Relaxed surfaces of Zr4CN (I41md)

Miller indices refer to the conventional cell with roughly a = 7.8 Å, c = 6.7 Å. A slab's termination, or an adsorbate's site, needn't be the most stable one. Unless it was free, the lattice is the bulk crystal's, which may come from another functional.

A (310) slab (16 C, 16 N and 64 Zr atoms), relaxed in r2SCAN with the first 44 atoms held:
96
Lattice="6.7124 0 0 0 24.4015 0 0 0 24.7606" pbc="T T F"
Zr 0.005 11.237 10.668
Zr 3.311 11.251 10.664
Zr 3.361 23.438 10.668
Zr 6.667 23.451 10.664
Zr 1.683 5.608 10.904
Zr 4.989 5.604 10.89
Zr 1.633 17.804 10.89
Zr 5.039 17.809 10.904
N 1.689 9.761 11.16
C 4.987 9.761 11.16
C 1.63 21.961 11.16
N 5.045 21.961 11.16
Zr 1.633 1.717 11.43
Zr 5.039 1.712 11.416
Zr 1.683 13.913 11.416
Zr 4.989 13.918 11.43
Zr 0.005 8.284 11.652
Zr 3.311 8.27 11.657
Zr 3.361 20.485 11.652
Zr 6.667 20.471 11.657
N 3.367 6.1 12.38
C 6.665 6.1 12.38
N 0.011 18.301 12.38
C 3.308 18.301 12.38
Zr 0.005 3.916 13.108
Zr 3.311 3.93 13.104
Zr 3.361 16.117 13.108
Zr 6.667 16.131 13.104
Zr 1.633 10.484 13.33
Zr 5.039 10.489 13.344
Zr 1.683 22.689 13.344
Zr 4.989 22.685 13.33
N 1.689 2.44 13.6
C 4.987 2.44 13.6
C 1.63 14.641 13.6
N 5.045 14.641 13.6
Zr 1.683 6.592 13.857
Zr 4.989 6.597 13.87
Zr 1.633 18.798 13.87
Zr 5.039 18.793 13.857
Zr 0.005 0.964 14.092
Zr 3.311 0.95 14.097
Zr 3.361 13.165 14.092
Zr 6.667 13.151 14.097
Zr 6.691 18.329 7.981
Zr 3.327 18.371 8.051
Zr 3.347 6.438 8.412
Zr 6.672 6.424 8.391
Zr 5.027 0.641 8.602
Zr 1.639 0.651 8.59
C 1.639 5.004 8.618
N 5.03 5.004 8.636
Zr 1.669 12.834 8.586
Zr 4.996 12.845 8.576
N 1.681 17.012 8.624
C 4.989 17 8.608
Zr 1.674 9.283 9.022
Zr 4.998 9.26 9.022
Zr 6.663 3.447 9.121
Zr 3.361 3.459 9.095
Zr 1.652 21.046 9.124
Zr 5.024 21.015 9.137
Zr 3.299 15.55 9.195
Zr 0.012 15.565 9.206
C 6.696 19.543 9.677
N 3.329 19.618 9.659
N 0.001 1.223 9.874
C 3.314 1.232 9.857
N 3.361 13.374 9.893
C 6.665 13.389 9.878
N 0.005 11.028 14.868
C 3.309 11.013 14.883
N 3.357 23.179 14.886
C 6.67 23.17 14.904
N 6.686 4.784 15.102
C 3.34 4.858 15.083
Zr 1.667 3.387 15.623
Zr 5.009 3.355 15.637
Zr 3.368 8.837 15.555
Zr 6.655 8.852 15.565
Zr 3.307 20.955 15.64
Zr 1.642 15.141 15.738
Zr 5.03 15.118 15.739
Zr 0.005 20.942 15.665
N 5.037 7.389 16.136
N 1.674 19.398 16.124
C 4.995 19.397 16.143
C 1.633 7.402 16.153
Zr 1.64 11.557 16.185
Zr 5.025 11.568 16.174
Zr 1.671 23.76 16.159
Zr 4.995 23.75 16.17
Zr 6.703 17.963 16.349
Zr 3.315 17.978 16.37
Zr 6.683 6.03 16.71
Zr 3.335 6.072 16.78

A (310) slab (16 C, 16 N and 64 Zr atoms), relaxed in r2SCAN with the first 50 atoms held:
96
Lattice="6.7124 0 0 0 24.4015 0 0 0 24.7606" pbc="T T F"
Zr 6.691 18.329 6.731
Zr 3.327 18.371 6.801
Zr 6.672 6.424 7.141
Zr 3.347 6.438 7.162
Zr 1.639 0.651 7.34
Zr 1.669 12.834 7.336
Zr 4.996 12.845 7.326
Zr 5.027 0.641 7.352
C 1.639 5.004 7.368
N 5.03 5.004 7.386
N 1.681 17.012 7.374
C 4.989 17 7.358
Zr 3.361 3.459 7.845
Zr 1.674 9.283 7.772
Zr 4.998 9.26 7.772
Zr 6.663 3.447 7.871
Zr 3.299 15.55 7.945
Zr 1.652 21.046 7.874
Zr 5.024 21.015 7.887
Zr 0.012 15.565 7.956
C 6.696 19.543 8.427
N 3.329 19.618 8.409
N 0.001 1.223 8.624
C 3.314 1.232 8.607
N 3.361 13.374 8.643
C 6.665 13.389 8.628
Zr 0.005 11.237 9.418
Zr 3.311 11.251 9.414
Zr 3.361 23.438 9.418
Zr 6.667 23.451 9.414
Zr 4.989 5.604 9.64
Zr 1.633 17.804 9.64
Zr 1.683 5.608 9.654
Zr 5.039 17.809 9.654
N 1.689 9.761 9.91
C 4.987 9.761 9.91
C 1.63 21.961 9.91
N 5.045 21.961 9.91
Zr 1.633 1.717 10.18
Zr 5.039 1.712 10.166
Zr 1.683 13.913 10.166
Zr 4.989 13.918 10.18
Zr 0.005 8.284 10.402
Zr 3.311 8.27 10.407
Zr 3.361 20.485 10.402
Zr 6.667 20.471 10.407
N 3.367 6.1 11.13
C 6.665 6.1 11.13
N 0.011 18.301 11.13
C 3.308 18.301 11.13
Zr 3.323 3.869 11.704
Zr 6.706 3.871 11.726
Zr 3.36 16.146 11.932
Zr 6.669 16.16 11.928
Zr 1.634 10.445 12.072
Zr 5.039 10.45 12.089
Zr 4.991 22.577 12.135
Zr 1.684 22.586 12.15
N 1.673 2.431 12.295
C 5.003 2.422 12.31
C 1.643 14.671 12.309
N 5.033 14.661 12.317
Zr 1.645 18.871 12.595
Zr 5.028 18.865 12.595
Zr 1.674 6.379 12.747
Zr 0.004 0.921 12.787
Zr 3.315 0.918 12.775
Zr 4.995 6.352 12.753
Zr 3.361 13.144 12.775
Zr 6.67 13.135 12.76
N 0.005 11.005 13.6
C 3.31 10.983 13.624
C 6.673 23.143 13.677
N 3.357 23.154 13.651
C 3.335 4.803 13.763
N 6.689 4.79 13.76
Zr 5.012 3.333 14.312
Zr 1.662 3.355 14.281
Zr 3.37 8.769 14.297
Zr 6.655 8.785 14.3
Zr 3.311 20.937 14.449
Zr 5.033 15.042 14.486
Zr 1.639 15.068 14.482
Zr 0.006 20.924 14.466
C 1.636 7.349 14.949
N 5.034 7.332 14.92
Zr 1.636 11.544 14.903
Zr 5.03 11.547 14.891
N 1.675 19.354 14.885
C 4.999 19.354 14.912
Zr 1.676 23.782 14.903
Zr 4.992 23.771 14.914
Zr 3.316 17.933 15.08
Zr 6.707 17.921 15.06
Zr 3.336 5.988 15.532
Zr 6.684 5.964 15.475

A (310) slab with F added as an adsorbate (16 C, 1 F, 16 N and 64 Zr atoms), relaxed in r2SCAN with the first 50 atoms held:
97
Lattice="6.7124 0 0 0 24.4015 0 0 0 24.7606" pbc="T T F"
Zr 6.691 18.329 6.731
Zr 3.327 18.371 6.801
Zr 6.672 6.424 7.141
Zr 3.347 6.438 7.162
Zr 1.639 0.651 7.34
Zr 1.669 12.834 7.336
Zr 4.996 12.845 7.326
Zr 5.027 0.641 7.352
C 1.639 5.004 7.368
N 5.03 5.004 7.386
N 1.681 17.012 7.374
C 4.989 17 7.358
Zr 3.361 3.459 7.845
Zr 1.674 9.283 7.772
Zr 4.998 9.26 7.772
Zr 6.663 3.447 7.871
Zr 3.299 15.55 7.945
Zr 1.652 21.046 7.874
Zr 5.024 21.015 7.887
Zr 0.012 15.565 7.956
C 6.696 19.543 8.427
N 3.329 19.618 8.409
N 0.001 1.223 8.624
C 3.314 1.232 8.607
N 3.361 13.374 8.643
C 6.665 13.389 8.628
Zr 0.005 11.237 9.418
Zr 3.311 11.251 9.414
Zr 3.361 23.438 9.418
Zr 6.667 23.451 9.414
Zr 4.989 5.604 9.64
Zr 1.633 17.804 9.64
Zr 1.683 5.608 9.654
Zr 5.039 17.809 9.654
N 1.689 9.761 9.91
C 4.987 9.761 9.91
C 1.63 21.961 9.91
N 5.045 21.961 9.91
Zr 1.633 1.717 10.18
Zr 5.039 1.712 10.166
Zr 1.683 13.913 10.166
Zr 4.989 13.918 10.18
Zr 0.005 8.284 10.402
Zr 3.311 8.27 10.407
Zr 3.361 20.485 10.402
Zr 6.667 20.471 10.407
N 3.367 6.1 11.13
C 6.665 6.1 11.13
N 0.011 18.301 11.13
C 3.308 18.301 11.13
Zr 3.321 3.87 11.695
Zr 6.71 3.872 11.721
Zr 3.359 16.146 11.932
Zr 6.67 16.16 11.93
Zr 1.635 10.44 12.075
Zr 5.04 10.445 12.091
Zr 4.992 22.583 12.136
Zr 1.684 22.592 12.151
N 1.674 2.425 12.294
C 5.005 2.425 12.305
C 1.642 14.67 12.308
N 5.032 14.661 12.316
Zr 1.645 18.87 12.595
Zr 5.028 18.864 12.596
Zr 1.674 6.386 12.744
Zr 4.993 6.365 12.748
Zr 0.007 0.93 12.795
Zr 3.313 0.927 12.783
Zr 3.361 13.144 12.774
Zr 6.67 13.135 12.759
N 0.004 11.004 13.602
C 3.311 10.981 13.625
C 6.674 23.149 13.678
N 3.357 23.16 13.651
C 3.33 4.802 13.758
N 6.7 4.778 13.777
Zr 5.009 3.314 14.288
Zr 1.673 3.372 14.282
Zr 3.375 8.765 14.315
Zr 6.653 8.783 14.313
Zr 3.31 20.938 14.447
Zr 5.032 15.037 14.485
Zr 1.638 15.063 14.483
Zr 0.01 20.926 14.464
C 1.635 7.349 14.937
N 5.033 7.33 14.949
Zr 1.636 11.542 14.904
Zr 5.029 11.552 14.891
N 1.675 19.353 14.883
C 5 19.352 14.914
Zr 1.677 23.772 14.909
Zr 4.993 23.766 14.918
Zr 3.317 17.934 15.082
Zr 6.708 17.921 15.063
Zr 3.323 5.971 15.522
Zr 6.687 5.967 15.476
F 1.629 4.647 16.312

A (310) slab with F added as an adsorbate (16 C, 1 F, 16 N and 64 Zr atoms), relaxed in r2SCAN with the first 50 atoms held:
97
Lattice="6.7124 0 0 0 24.4015 0 0 0 24.7606" pbc="T T F"
Zr 6.691 18.329 6.731
Zr 3.327 18.371 6.801
Zr 6.672 6.424 7.141
Zr 3.347 6.438 7.162
Zr 1.639 0.651 7.34
Zr 1.669 12.834 7.336
Zr 4.996 12.845 7.326
Zr 5.027 0.641 7.352
C 1.639 5.004 7.368
N 5.03 5.004 7.386
N 1.681 17.012 7.374
C 4.989 17 7.358
Zr 3.361 3.459 7.845
Zr 1.674 9.283 7.772
Zr 4.998 9.26 7.772
Zr 6.663 3.447 7.871
Zr 3.299 15.55 7.945
Zr 1.652 21.046 7.874
Zr 5.024 21.015 7.887
Zr 0.012 15.565 7.956
C 6.696 19.543 8.427
N 3.329 19.618 8.409
N 0.001 1.223 8.624
C 3.314 1.232 8.607
N 3.361 13.374 8.643
C 6.665 13.389 8.628
Zr 0.005 11.237 9.418
Zr 3.311 11.251 9.414
Zr 3.361 23.438 9.418
Zr 6.667 23.451 9.414
Zr 4.989 5.604 9.64
Zr 1.633 17.804 9.64
Zr 1.683 5.608 9.654
Zr 5.039 17.809 9.654
N 1.689 9.761 9.91
C 4.987 9.761 9.91
C 1.63 21.961 9.91
N 5.045 21.961 9.91
Zr 1.633 1.717 10.18
Zr 5.039 1.712 10.166
Zr 1.683 13.913 10.166
Zr 4.989 13.918 10.18
Zr 0.005 8.284 10.402
Zr 3.311 8.27 10.407
Zr 3.361 20.485 10.402
Zr 6.667 20.471 10.407
N 3.367 6.1 11.13
C 6.665 6.1 11.13
N 0.011 18.301 11.13
C 3.308 18.301 11.13
Zr 3.322 3.867 11.704
Zr 6.706 3.87 11.725
Zr 3.359 16.145 11.931
Zr 6.669 16.155 11.923
Zr 1.635 10.445 12.072
Zr 5.039 10.45 12.089
Zr 4.986 22.596 12.146
Zr 1.689 22.605 12.158
N 1.677 2.434 12.29
C 4.997 2.424 12.304
C 1.643 14.672 12.307
N 5.032 14.661 12.315
Zr 1.643 18.866 12.592
Zr 5.031 18.862 12.594
Zr 1.673 6.386 12.746
Zr 0.002 0.927 12.764
Zr 3.311 0.922 12.817
Zr 4.995 6.359 12.752
Zr 3.361 13.146 12.775
Zr 6.67 13.135 12.758
N 0.005 11.006 13.6
C 3.309 10.984 13.626
C 6.674 23.136 13.646
N 3.355 23.186 13.674
C 3.333 4.806 13.759
N 6.688 4.799 13.751
Zr 5.01 3.337 14.308
Zr 1.66 3.362 14.279
Zr 3.37 8.771 14.305
Zr 6.655 8.787 14.306
Zr 0.007 20.887 14.371
Zr 3.311 20.967 14.426
Zr 5.038 15.037 14.483
Zr 1.631 15.064 14.481
N 5.036 7.335 14.919
C 1.635 7.351 14.948
Zr 1.635 11.547 14.905
Zr 5.03 11.549 14.893
N 1.678 19.349 14.875
C 4.993 19.35 14.912
Zr 1.581 23.742 14.999
Zr 5.077 23.732 15.006
Zr 3.313 17.946 15.078
Zr 6.704 17.928 15.064
Zr 3.336 5.987 15.528
Zr 6.683 5.963 15.472
F 6.691 23.903 16.444
